Relaxed structures from a DFT study of the reaction GaCH3* → Ga* + CH3* (decomposition of an adsorbed fragment; the group's CH3 moves to a surface Si atom that is two bonds from its site) bridging the two atoms of one dimer (Si and Si) on otherwise clean Si(001)-2×1

They can include metastable forms and reference structures, such as a clean host or a free molecule. Learned potentials proposed many of the starting structures, and made any amorphous part.

A slab (CGaH35Si112), relaxed in r2SCAN+rVV10 with the first 64 atoms held:
149
Lattice="15.3748 0 0 0 15.3748 0 0 0 25" pbc="T T F"
H 1.922 0.789 6
H 5.766 0.789 6
H 9.609 0.789 6
H 13.453 0.789 6
H 1.922 3.055 6
H 5.766 3.055 6
H 9.609 3.055 6
H 13.453 3.055 6
H 1.922 4.633 6
H 5.766 4.633 6
H 9.609 4.633 6
H 13.453 4.633 6
H 1.922 6.899 6
H 5.766 6.899 6
H 9.609 6.899 6
H 13.453 6.899 6
H 1.922 8.476 6
H 5.766 8.476 6
H 9.609 8.476 6
H 13.453 8.476 6
H 1.922 10.742 6
H 5.766 10.742 6
H 9.609 10.742 6
H 13.453 10.742 6
H 1.922 12.32 6
H 5.766 12.32 6
H 9.609 12.32 6
H 13.453 12.32 6
H 1.922 14.586 6
H 5.766 14.586 6
H 9.609 14.586 6
H 13.453 14.586 6
Si 1.922 1.922 6.968
Si 5.766 1.922 6.968
Si 9.609 1.922 6.968
Si 13.453 1.922 6.968
Si 1.922 5.766 6.968
Si 5.766 5.766 6.968
Si 9.609 5.766 6.968
Si 13.453 5.766 6.968
Si 1.922 9.609 6.968
Si 5.766 9.609 6.968
Si 9.609 9.609 6.968
Si 13.453 9.609 6.968
Si 1.922 13.453 6.968
Si 5.766 13.453 6.968
Si 9.609 13.453 6.968
Si 13.453 13.453 6.968
Si 0 1.922 8.327
Si 3.844 1.922 8.327
Si 7.687 1.922 8.327
Si 11.531 1.922 8.327
Si 0 5.766 8.327
Si 3.844 5.766 8.327
Si 7.687 5.766 8.327
Si 11.531 5.766 8.327
Si 0 9.609 8.327
Si 3.844 9.609 8.327
Si 7.687 9.609 8.327
Si 11.531 9.609 8.327
Si 0 13.453 8.327
Si 3.844 13.453 8.327
Si 7.687 13.453 8.327
Si 11.531 13.453 8.327
Si 3.861 0 9.686
Si 7.625 0 9.683
Si 11.546 0 9.685
Si 15.31 0 9.682
Si 3.905 3.841 9.679
Si 7.671 3.841 9.684
Si 11.589 3.843 9.685
Si 15.358 3.842 9.683
Si 3.862 7.687 9.686
Si 7.632 7.688 9.684
Si 11.551 7.687 9.684
Si 15.31 7.688 9.683
Si 3.906 11.533 9.679
Si 7.671 11.533 9.684
Si 11.589 11.531 9.686
Si 15.358 11.533 9.683
Si 1.889 0 10.94
Si 9.579 0 10.944
Si 1.953 3.843 10.938
Si 9.633 3.845 10.95
Si 1.891 7.687 10.939
Si 9.586 7.688 10.945
Si 1.953 11.531 10.938
Si 9.633 11.529 10.951
Si 5.739 -0.001 11.144
Si 13.423 0 11.142
Si 5.791 3.836 11.133
Si 13.482 3.842 11.136
Si 5.743 7.687 11.139
Si 13.427 7.688 11.145
Si 5.792 11.537 11.134
Si 13.481 11.533 11.137
Si 1.922 1.922 12.265
Si 9.612 1.92 12.274
Si 1.924 5.765 12.265
Si 9.635 5.768 12.267
Si 1.924 9.61 12.265
Si 9.636 9.606 12.27
Si 1.923 13.453 12.266
Si 9.612 13.455 12.273
Si 13.454 1.922 12.549
Si 5.756 5.756 12.535
Si 13.456 5.757 12.545
Si 5.757 9.617 12.537
Si 13.455 9.617 12.548
Si 13.455 13.453 12.548
Si 5.768 1.921 12.554
Si 5.769 13.453 12.553
Si 0.106 1.816 13.802
Si 7.796 1.801 13.812
Si 3.738 2.029 13.802
Si 11.43 2.023 13.811
Si 3.738 5.656 13.801
Si 11.422 5.675 13.776
Si 7.792 5.805 13.766
Si 0.107 5.871 13.798
Si 0.107 9.502 13.798
Si 7.793 9.568 13.77
Si 3.738 9.72 13.801
Si 11.421 9.702 13.78
Si 3.738 13.347 13.803
Si 11.43 13.356 13.809
Si 0.107 13.558 13.802
Si 7.796 13.572 13.811
Si 2.849 0.001 14.534
Si 10.539 0.002 14.543
Si 0.993 3.844 14.534
Si 8.713 3.811 14.529
Si 2.857 7.688 14.532
Si 0.993 11.529 14.536
Si 8.712 11.563 14.531
Si 10.881 7.686 14.861
Si 8.436 7.684 15.031
Si 10.927 3.859 15.236
Si 10.926 11.521 15.236
Si 0.626 -0.001 15.259
Si 8.316 -0.001 15.278
Si 3.217 3.843 15.262
Si 0.633 7.686 15.255
Si 3.218 11.533 15.263
Ga 9.899 7.635 17.009
C 9.757 7.574 18.944
H 8.832 7.084 19.242
H 9.75 8.602 19.313
H 10.615 7.053 19.368

A slab (CGaH35Si112), relaxed in r2SCAN+rVV10 with the first 64 atoms held:
149
Lattice="15.3748 0 0 0 15.3748 0 0 0 25" pbc="T T F"
H 1.922 0.789 6
H 5.766 0.789 6
H 9.609 0.789 6
H 13.453 0.789 6
H 1.922 3.055 6
H 5.766 3.055 6
H 9.609 3.055 6
H 13.453 3.055 6
H 1.922 4.633 6
H 5.766 4.633 6
H 9.609 4.633 6
H 13.453 4.633 6
H 1.922 6.899 6
H 5.766 6.899 6
H 9.609 6.899 6
H 13.453 6.899 6
H 1.922 8.476 6
H 5.766 8.476 6
H 9.609 8.476 6
H 13.453 8.476 6
H 1.922 10.742 6
H 5.766 10.742 6
H 9.609 10.742 6
H 13.453 10.742 6
H 1.922 12.32 6
H 5.766 12.32 6
H 9.609 12.32 6
H 13.453 12.32 6
H 1.922 14.586 6
H 5.766 14.586 6
H 9.609 14.586 6
H 13.453 14.586 6
Si 1.922 1.922 6.968
Si 5.766 1.922 6.968
Si 9.609 1.922 6.968
Si 13.453 1.922 6.968
Si 1.922 5.766 6.968
Si 5.766 5.766 6.968
Si 9.609 5.766 6.968
Si 13.453 5.766 6.968
Si 1.922 9.609 6.968
Si 5.766 9.609 6.968
Si 9.609 9.609 6.968
Si 13.453 9.609 6.968
Si 1.922 13.453 6.968
Si 5.766 13.453 6.968
Si 9.609 13.453 6.968
Si 13.453 13.453 6.968
Si 0 1.922 8.327
Si 3.844 1.922 8.327
Si 7.687 1.922 8.327
Si 11.531 1.922 8.327
Si 0 5.766 8.327
Si 3.844 5.766 8.327
Si 7.687 5.766 8.327
Si 11.531 5.766 8.327
Si 0 9.609 8.327
Si 3.844 9.609 8.327
Si 7.687 9.609 8.327
Si 11.531 9.609 8.327
Si 0 13.453 8.327
Si 3.844 13.453 8.327
Si 7.687 13.453 8.327
Si 11.531 13.453 8.327
Si 3.862 0 9.687
Si 7.625 0 9.684
Si 11.546 0 9.685
Si 15.31 0 9.681
Si 3.906 3.841 9.679
Si 7.67 3.841 9.684
Si 11.589 3.844 9.685
Si 15.358 3.842 9.682
Si 3.862 7.687 9.687
Si 7.631 7.688 9.684
Si 11.551 7.687 9.684
Si 15.31 7.687 9.682
Si 3.905 11.533 9.68
Si 7.671 11.534 9.685
Si 11.588 11.531 9.685
Si 15.358 11.532 9.682
Si 1.89 0 10.94
Si 9.579 0 10.945
Si 1.953 3.843 10.939
Si 9.633 3.845 10.95
Si 1.89 7.687 10.941
Si 9.585 7.687 10.945
Si 1.953 11.532 10.939
Si 9.633 11.529 10.951
Si 5.739 -0.001 11.146
Si 13.424 0 11.14
Si 5.791 3.835 11.135
Si 13.482 3.843 11.135
Si 5.743 7.687 11.14
Si 13.427 7.687 11.144
Si 5.791 11.539 11.136
Si 13.482 11.532 11.135
Si 1.921 1.922 12.266
Si 9.613 1.92 12.274
Si 1.922 5.764 12.267
Si 9.634 5.768 12.268
Si 1.922 9.61 12.268
Si 9.634 9.606 12.269
Si 1.922 13.453 12.267
Si 9.613 13.454 12.274
Si 13.454 1.922 12.546
Si 5.756 5.756 12.537
Si 13.455 5.757 12.544
Si 5.756 9.618 12.539
Si 13.455 9.617 12.546
Si 13.455 13.453 12.545
Si 5.768 1.92 12.558
Si 5.769 13.454 12.557
Si 0.104 1.815 13.801
Si 7.799 1.801 13.814
Si 3.734 2.028 13.805
Si 11.433 2.024 13.808
Si 3.737 5.656 13.803
Si 11.422 5.675 13.775
Si 7.793 5.804 13.768
Si 0.104 5.871 13.799
Si 0.103 9.503 13.801
Si 7.794 9.569 13.771
Si 3.737 9.721 13.803
Si 11.422 9.7 13.778
Si 3.735 13.349 13.806
Si 11.434 13.353 13.806
Si 0.104 13.558 13.801
Si 7.8 13.572 13.814
Si 2.84 0.001 14.537
Si 10.55 0.001 14.544
Si 0.989 3.844 14.535
Si 8.717 3.811 14.531
Si 2.857 7.688 14.533
Si 0.99 11.53 14.536
Si 8.718 11.562 14.533
Si 10.88 7.687 14.86
Si 8.437 7.685 15.032
Si 10.934 3.859 15.238
Si 10.936 11.519 15.236
Si 0.615 0 15.262
Si 8.327 -0.001 15.277
Si 3.213 3.843 15.263
Si 0.632 7.686 15.254
Si 3.214 11.534 15.264
Ga 9.901 7.654 17.009
C 9.752 7.624 18.944
H 8.866 7.067 19.245
H 9.653 8.656 19.29
H 10.643 7.185 19.388

A slab (CGaH35Si112), relaxed in r2SCAN+rVV10 with the first 64 atoms held:
149
Lattice="15.3748 0 0 0 15.3748 0 0 0 25" pbc="T T F"
H 1.922 0.789 6
H 5.766 0.789 6
H 9.609 0.789 6
H 13.453 0.789 6
H 1.922 3.055 6
H 5.766 3.055 6
H 9.609 3.055 6
H 13.453 3.055 6
H 1.922 4.633 6
H 5.766 4.633 6
H 9.609 4.633 6
H 13.453 4.633 6
H 1.922 6.899 6
H 5.766 6.899 6
H 9.609 6.899 6
H 13.453 6.899 6
H 1.922 8.476 6
H 5.766 8.476 6
H 9.609 8.476 6
H 13.453 8.476 6
H 1.922 10.742 6
H 5.766 10.742 6
H 9.609 10.742 6
H 13.453 10.742 6
H 1.922 12.32 6
H 5.766 12.32 6
H 9.609 12.32 6
H 13.453 12.32 6
H 1.922 14.586 6
H 5.766 14.586 6
H 9.609 14.586 6
H 13.453 14.586 6
Si 1.922 1.922 6.968
Si 5.766 1.922 6.968
Si 9.609 1.922 6.968
Si 13.453 1.922 6.968
Si 1.922 5.766 6.968
Si 5.766 5.766 6.968
Si 9.609 5.766 6.968
Si 13.453 5.766 6.968
Si 1.922 9.609 6.968
Si 5.766 9.609 6.968
Si 9.609 9.609 6.968
Si 13.453 9.609 6.968
Si 1.922 13.453 6.968
Si 5.766 13.453 6.968
Si 9.609 13.453 6.968
Si 13.453 13.453 6.968
Si 0 1.922 8.327
Si 3.844 1.922 8.327
Si 7.687 1.922 8.327
Si 11.531 1.922 8.327
Si 0 5.766 8.327
Si 3.844 5.766 8.327
Si 7.687 5.766 8.327
Si 11.531 5.766 8.327
Si 0 9.609 8.327
Si 3.844 9.609 8.327
Si 7.687 9.609 8.327
Si 11.531 9.609 8.327
Si 0 13.453 8.327
Si 3.844 13.453 8.327
Si 7.687 13.453 8.327
Si 11.531 13.453 8.327
Si 3.873 0 9.695
Si 7.648 -0.001 9.694
Si 15.321 0 9.676
Si 3.893 3.845 9.68
Si 7.651 3.846 9.682
Si 11.56 3.847 9.7
Si 15.336 3.845 9.695
Si 3.873 7.683 9.686
Si 7.656 7.685 9.692
Si 11.578 7.683 9.671
Si 15.329 7.686 9.674
Si 3.886 11.534 9.668
Si 7.657 11.53 9.671
Si 11.585 11.537 9.682
Si 15.341 11.533 9.689
Si 11.557 15.37 9.686
Si 1.896 0.001 10.942
Si 1.939 3.844 10.94
Si 1.903 7.684 10.94
Si 9.631 7.668 10.939
Si 1.94 11.531 10.937
Si 9.616 11.535 10.923
Si 9.591 3.853 10.967
Si 9.605 15.36 10.968
Si 13.443 0 11.131
Si 5.774 3.849 11.137
Si 5.757 7.67 11.138
Si 13.455 7.687 11.125
Si 5.769 11.538 11.106
Si 5.762 0.007 11.156
Si 13.449 3.851 11.161
Si 13.463 11.534 11.155
Si 9.729 9.607 12.205
Si 1.919 1.923 12.269
Si 9.605 1.919 12.279
Si 1.919 5.764 12.27
Si 9.601 5.773 12.309
Si 1.93 9.61 12.262
Si 9.621 13.424 12.285
Si 1.914 13.45 12.266
Si 5.736 9.616 12.495
Si 13.458 9.597 12.541
Si 5.744 13.438 12.541
Si 5.768 1.937 12.559
Si 13.446 1.913 12.55
Si 5.773 5.76 12.57
Si 13.438 5.786 12.558
Si 13.439 13.467 12.554
Si 7.841 9.626 13.575
Si 0.1 1.814 13.801
Si 11.419 1.838 13.804
Si 3.736 2.039 13.805
Si 7.794 2.052 13.818
Si 3.737 5.652 13.803
Si 7.801 5.697 13.839
Si 0.098 5.882 13.802
Si 11.421 5.921 13.839
Si 0.111 9.499 13.793
Si 11.443 9.533 13.79
Si 3.741 9.72 13.801
Si 3.726 13.342 13.801
Si 7.766 13.406 13.802
Si 11.402 13.498 13.802
Si 0.097 13.564 13.803
Si 2.858 0.006 14.534
Si 0.975 3.848 14.535
Si 10.554 3.883 14.543
Si 2.861 7.685 14.532
Si 0.985 11.532 14.531
Si 8.701 0.036 14.564
Si 8.584 7.722 14.78
Si 8.505 11.464 14.917
Si 10.931 11.501 14.978
Si 10.916 15.364 15.215
Si 0.636 0.001 15.257
Si 3.198 3.846 15.266
Si 8.334 3.863 15.258
Si 0.64 7.693 15.258
Si 10.962 7.753 15.307
Si 3.212 11.531 15.264
Ga 7.945 9.529 16.367
C 11.575 11.509 16.748
H 12.665 11.589 16.735
H 11.312 10.585 17.267
H 11.178 12.359 17.307

A slab (CGaH35Si112), relaxed in r2SCAN+rVV10 with the first 64 atoms held:
149
Lattice="15.3748 0 0 0 15.3748 0 0 0 25" pbc="T T F"
H 1.922 0.789 6
H 5.766 0.789 6
H 9.609 0.789 6
H 13.453 0.789 6
H 1.922 3.055 6
H 5.766 3.055 6
H 9.609 3.055 6
H 13.453 3.055 6
H 1.922 4.633 6
H 5.766 4.633 6
H 9.609 4.633 6
H 13.453 4.633 6
H 1.922 6.899 6
H 5.766 6.899 6
H 9.609 6.899 6
H 13.453 6.899 6
H 1.922 8.476 6
H 5.766 8.476 6
H 9.609 8.476 6
H 13.453 8.476 6
H 1.922 10.742 6
H 5.766 10.742 6
H 9.609 10.742 6
H 13.453 10.742 6
H 1.922 12.32 6
H 5.766 12.32 6
H 9.609 12.32 6
H 13.453 12.32 6
H 1.922 14.586 6
H 5.766 14.586 6
H 9.609 14.586 6
H 13.453 14.586 6
Si 1.922 1.922 6.968
Si 5.766 1.922 6.968
Si 9.609 1.922 6.968
Si 13.453 1.922 6.968
Si 1.922 5.766 6.968
Si 5.766 5.766 6.968
Si 9.609 5.766 6.968
Si 13.453 5.766 6.968
Si 1.922 9.609 6.968
Si 5.766 9.609 6.968
Si 9.609 9.609 6.968
Si 13.453 9.609 6.968
Si 1.922 13.453 6.968
Si 5.766 13.453 6.968
Si 9.609 13.453 6.968
Si 13.453 13.453 6.968
Si 0 1.922 8.327
Si 3.844 1.922 8.327
Si 7.687 1.922 8.327
Si 11.531 1.922 8.327
Si 0 5.766 8.327
Si 3.844 5.766 8.327
Si 7.687 5.766 8.327
Si 11.531 5.766 8.327
Si 0 9.609 8.327
Si 3.844 9.609 8.327
Si 7.687 9.609 8.327
Si 11.531 9.609 8.327
Si 0 13.453 8.327
Si 3.844 13.453 8.327
Si 7.687 13.453 8.327
Si 11.531 13.453 8.327
Si 3.873 0 9.695
Si 7.649 -0.001 9.695
Si 15.322 0 9.676
Si 3.893 3.845 9.68
Si 7.651 3.846 9.682
Si 11.561 3.846 9.701
Si 15.336 3.845 9.695
Si 3.872 7.683 9.686
Si 7.655 7.685 9.692
Si 11.578 7.683 9.671
Si 15.329 7.686 9.674
Si 3.886 11.534 9.667
Si 7.656 11.53 9.671
Si 11.585 11.537 9.682
Si 15.341 11.533 9.689
Si 11.558 15.37 9.686
Si 1.897 0.001 10.942
Si 1.939 3.844 10.94
Si 1.903 7.685 10.941
Si 9.631 7.669 10.938
Si 1.941 11.532 10.937
Si 9.616 11.536 10.923
Si 9.591 3.855 10.968
Si 9.606 15.361 10.968
Si 13.443 0 11.13
Si 5.774 3.849 11.137
Si 5.756 7.67 11.138
Si 13.455 7.687 11.125
Si 5.768 11.538 11.106
Si 5.762 0.006 11.156
Si 13.449 3.851 11.162
Si 13.463 11.534 11.155
Si 9.729 9.608 12.204
Si 1.919 1.923 12.269
Si 9.605 1.92 12.28
Si 1.918 5.765 12.27
Si 9.601 5.775 12.309
Si 1.929 9.61 12.263
Si 9.622 13.425 12.285
Si 1.915 13.451 12.266
Si 5.735 9.616 12.495
Si 13.458 9.597 12.541
Si 5.744 13.438 12.541
Si 5.767 1.937 12.559
Si 13.447 1.913 12.55
Si 5.772 5.759 12.569
Si 13.438 5.786 12.558
Si 13.44 13.467 12.554
Si 7.84 9.626 13.574
Si 0.101 1.814 13.801
Si 11.42 1.836 13.805
Si 3.735 2.038 13.804
Si 7.793 2.049 13.817
Si 3.736 5.651 13.803
Si 7.799 5.696 13.837
Si 0.098 5.882 13.802
Si 11.421 5.921 13.838
Si 0.111 9.5 13.793
Si 11.442 9.532 13.789
Si 3.741 9.72 13.801
Si 3.727 13.341 13.802
Si 7.766 13.403 13.802
Si 11.403 13.497 13.803
Si 0.098 13.565 13.803
Si 2.859 0.005 14.534
Si 0.975 3.848 14.535
Si 10.556 3.881 14.544
Si 2.862 7.685 14.532
Si 0.985 11.533 14.532
Si 8.701 0.033 14.56
Si 8.581 7.721 14.777
Si 8.506 11.462 14.919
Si 10.931 11.5 14.978
Si 10.915 15.363 15.214
Si 0.637 0.002 15.257
Si 3.198 3.846 15.266
Si 8.336 3.862 15.256
Si 0.641 7.694 15.257
Si 10.959 7.753 15.306
Si 3.213 11.53 15.266
Ga 7.942 9.525 16.365
C 11.578 11.504 16.748
H 12.671 11.525 16.732
H 11.268 10.607 17.285
H 11.228 12.384 17.291

A slab (CGaH35Si112), relaxed in r2SCAN+rVV10 with the first 64 atoms held:
149
Lattice="15.3748 0 0 0 15.3748 0 0 0 25" pbc="T T F"
H 1.922 0.789 6
H 5.766 0.789 6
H 9.609 0.789 6
H 13.453 0.789 6
H 1.922 3.055 6
H 5.766 3.055 6
H 9.609 3.055 6
H 13.453 3.055 6
H 1.922 4.633 6
H 5.766 4.633 6
H 9.609 4.633 6
H 13.453 4.633 6
H 1.922 6.899 6
H 5.766 6.899 6
H 9.609 6.899 6
H 13.453 6.899 6
H 1.922 8.476 6
H 5.766 8.476 6
H 9.609 8.476 6
H 13.453 8.476 6
H 1.922 10.742 6
H 5.766 10.742 6
H 9.609 10.742 6
H 13.453 10.742 6
H 1.922 12.32 6
H 5.766 12.32 6
H 9.609 12.32 6
H 13.453 12.32 6
H 1.922 14.586 6
H 5.766 14.586 6
H 9.609 14.586 6
H 13.453 14.586 6
Si 1.922 1.922 6.968
Si 5.766 1.922 6.968
Si 9.609 1.922 6.968
Si 13.453 1.922 6.968
Si 1.922 5.766 6.968
Si 5.766 5.766 6.968
Si 9.609 5.766 6.968
Si 13.453 5.766 6.968
Si 1.922 9.609 6.968
Si 5.766 9.609 6.968
Si 9.609 9.609 6.968
Si 13.453 9.609 6.968
Si 1.922 13.453 6.968
Si 5.766 13.453 6.968
Si 9.609 13.453 6.968
Si 13.453 13.453 6.968
Si 0 1.922 8.327
Si 3.844 1.922 8.327
Si 7.687 1.922 8.327
Si 11.531 1.922 8.327
Si 0 5.766 8.327
Si 3.844 5.766 8.327
Si 7.687 5.766 8.327
Si 11.531 5.766 8.327
Si 0 9.609 8.327
Si 3.844 9.609 8.327
Si 7.687 9.609 8.327
Si 11.531 9.609 8.327
Si 0 13.453 8.327
Si 3.844 13.453 8.327
Si 7.687 13.453 8.327
Si 11.531 13.453 8.327
Si 3.867 -0.001 9.691
Si 15.315 0.001 9.678
Si 3.903 3.843 9.683
Si 7.674 3.843 9.69
Si 11.578 3.848 9.697
Si 15.344 3.846 9.692
Si 3.859 7.684 9.681
Si 7.642 7.689 9.682
Si 11.567 7.682 9.675
Si 15.316 7.685 9.678
Si 3.899 11.536 9.673
Si 7.665 11.533 9.676
Si 11.593 11.535 9.678
Si 15.354 11.531 9.685
Si 7.633 15.372 9.69
Si 11.541 15.371 9.69
Si 1.892 0.001 10.94
Si 1.946 3.844 10.939
Si 1.893 7.685 10.941
Si 9.607 7.672 10.93
Si 1.95 11.533 10.938
Si 9.632 11.535 10.925
Si 9.625 3.851 10.977
Si 9.58 15.358 10.969
Si 13.429 0.008 11.131
Si 5.793 3.838 11.14
Si 5.743 7.678 11.122
Si 13.44 7.679 11.138
Si 5.781 11.547 11.122
Si 13.477 11.524 11.141
Si 13.464 3.858 11.16
Si 5.747 15.372 11.154
Si 9.732 9.606 12.202
Si 1.92 1.923 12.266
Si 9.603 1.913 12.289
Si 1.913 5.764 12.27
Si 9.647 5.785 12.3
Si 1.93 9.611 12.264
Si 9.571 13.422 12.286
Si 1.922 13.453 12.266
Si 5.75 5.766 12.543
Si 5.737 9.612 12.495
Si 13.458 9.598 12.543
Si 13.464 13.459 12.527
Si 5.768 1.923 12.562
Si 13.449 1.922 12.552
Si 13.418 5.78 12.582
Si 5.768 13.447 12.567
Si 7.843 9.637 13.57
Si 0.104 1.818 13.801
Si 7.794 1.817 13.826
Si 3.734 2.031 13.804
Si 11.427 2.028 13.819
Si 3.73 5.652 13.802
Si 7.776 5.811 13.8
Si 0.093 5.877 13.803
Si 0.111 9.498 13.795
Si 11.443 9.518 13.789
Si 3.744 9.719 13.802
Si 3.734 13.347 13.803
Si 11.429 13.397 13.758
Si 7.793 13.516 13.842
Si 0.106 13.561 13.802
Si 11.388 5.825 13.856
Si 2.852 0.001 14.54
Si 10.505 0.016 14.543
Si 0.985 3.85 14.537
Si 2.86 7.687 14.533
Si 0.992 11.528 14.531
Si 8.725 3.824 14.568
Si 8.657 7.757 14.793
Si 8.44 11.492 14.894
Si 10.859 11.464 14.991
Si 10.935 3.894 15.193
Si 0.626 0.003 15.259
Si 3.21 3.842 15.267
Si 0.64 7.689 15.257
Si 11.016 7.719 15.279
Si 3.218 11.532 15.263
Si 8.295 15.362 15.262
Ga 7.927 9.548 16.362
H 12.61 11.581 16.737
C 11.519 11.519 16.754
H 11.243 10.613 17.295
H 11.132 12.385 17.293

A slab (CGaH35Si112), relaxed in r2SCAN+rVV10 with the first 64 atoms held:
149
Lattice="15.3748 0 0 0 15.3748 0 0 0 25" pbc="T T F"
H 1.922 0.789 6
H 5.766 0.789 6
H 9.609 0.789 6
H 13.453 0.789 6
H 1.922 3.055 6
H 5.766 3.055 6
H 9.609 3.055 6
H 13.453 3.055 6
H 1.922 4.633 6
H 5.766 4.633 6
H 9.609 4.633 6
H 13.453 4.633 6
H 1.922 6.899 6
H 5.766 6.899 6
H 9.609 6.899 6
H 13.453 6.899 6
H 1.922 8.476 6
H 5.766 8.476 6
H 9.609 8.476 6
H 13.453 8.476 6
H 1.922 10.742 6
H 5.766 10.742 6
H 9.609 10.742 6
H 13.453 10.742 6
H 1.922 12.32 6
H 5.766 12.32 6
H 9.609 12.32 6
H 13.453 12.32 6
H 1.922 14.586 6
H 5.766 14.586 6
H 9.609 14.586 6
H 13.453 14.586 6
Si 1.922 1.922 6.968
Si 5.766 1.922 6.968
Si 9.609 1.922 6.968
Si 13.453 1.922 6.968
Si 1.922 5.766 6.968
Si 5.766 5.766 6.968
Si 9.609 5.766 6.968
Si 13.453 5.766 6.968
Si 1.922 9.609 6.968
Si 5.766 9.609 6.968
Si 9.609 9.609 6.968
Si 13.453 9.609 6.968
Si 1.922 13.453 6.968
Si 5.766 13.453 6.968
Si 9.609 13.453 6.968
Si 13.453 13.453 6.968
Si 0 1.922 8.327
Si 3.844 1.922 8.327
Si 7.687 1.922 8.327
Si 11.531 1.922 8.327
Si 0 5.766 8.327
Si 3.844 5.766 8.327
Si 7.687 5.766 8.327
Si 11.531 5.766 8.327
Si 0 9.609 8.327
Si 3.844 9.609 8.327
Si 7.687 9.609 8.327
Si 11.531 9.609 8.327
Si 0 13.453 8.327
Si 3.844 13.453 8.327
Si 7.687 13.453 8.327
Si 11.531 13.453 8.327
Si 3.867 -0.001 9.691
Si 15.315 0.001 9.678
Si 3.903 3.843 9.683
Si 7.674 3.843 9.69
Si 11.578 3.848 9.696
Si 15.344 3.846 9.692
Si 3.859 7.684 9.681
Si 7.642 7.689 9.682
Si 11.567 7.682 9.675
Si 15.316 7.685 9.678
Si 3.898 11.536 9.673
Si 7.664 11.533 9.675
Si 11.593 11.535 9.678
Si 15.354 11.531 9.685
Si 7.633 15.372 9.69
Si 11.541 15.371 9.69
Si 1.892 0.001 10.941
Si 1.946 3.844 10.939
Si 1.893 7.685 10.941
Si 9.607 7.672 10.93
Si 1.95 11.533 10.938
Si 9.631 11.535 10.923
Si 9.625 3.852 10.977
Si 9.58 15.358 10.969
Si 13.428 0.008 11.132
Si 5.793 3.839 11.14
Si 5.743 7.678 11.123
Si 13.44 7.679 11.138
Si 5.781 11.547 11.122
Si 13.477 11.525 11.141
Si 13.464 3.858 11.161
Si 5.747 15.372 11.154
Si 9.73 9.607 12.201
Si 1.921 1.923 12.267
Si 9.603 1.913 12.289
Si 1.913 5.764 12.27
Si 9.648 5.785 12.3
Si 1.93 9.611 12.264
Si 9.57 13.42 12.286
Si 1.922 13.453 12.267
Si 5.75 5.766 12.543
Si 5.737 9.613 12.496
Si 13.458 9.599 12.542
Si 13.463 13.459 12.528
Si 5.768 1.924 12.561
Si 13.448 1.922 12.552
Si 13.418 5.78 12.581
Si 5.768 13.446 12.567
Si 7.843 9.638 13.571
Si 0.104 1.819 13.801
Si 7.794 1.817 13.824
Si 3.735 2.03 13.805
Si 11.426 2.027 13.82
Si 3.731 5.653 13.802
Si 7.777 5.811 13.8
Si 0.093 5.878 13.804
Si 0.111 9.498 13.795
Si 11.44 9.521 13.787
Si 3.743 9.72 13.802
Si 3.735 13.346 13.804
Si 11.427 13.394 13.758
Si 7.793 13.514 13.842
Si 0.105 13.561 13.802
Si 11.389 5.825 13.856
Si 2.853 0.001 14.54
Si 10.502 0.015 14.543
Si 0.985 3.851 14.537
Si 2.86 7.687 14.533
Si 0.99 11.528 14.533
Si 8.726 3.824 14.568
Si 8.657 7.757 14.793
Si 8.449 11.492 14.892
Si 10.869 11.463 15.003
Si 10.936 3.894 15.194
Si 0.627 0.003 15.258
Si 3.21 3.843 15.266
Si 0.639 7.69 15.257
Si 11.017 7.721 15.277
Si 3.217 11.532 15.265
Si 8.291 15.363 15.261
Ga 7.933 9.548 16.362
C 11.547 11.505 16.771
H 12.23 10.669 16.928
H 12.086 12.436 16.956
H 10.746 11.427 17.507
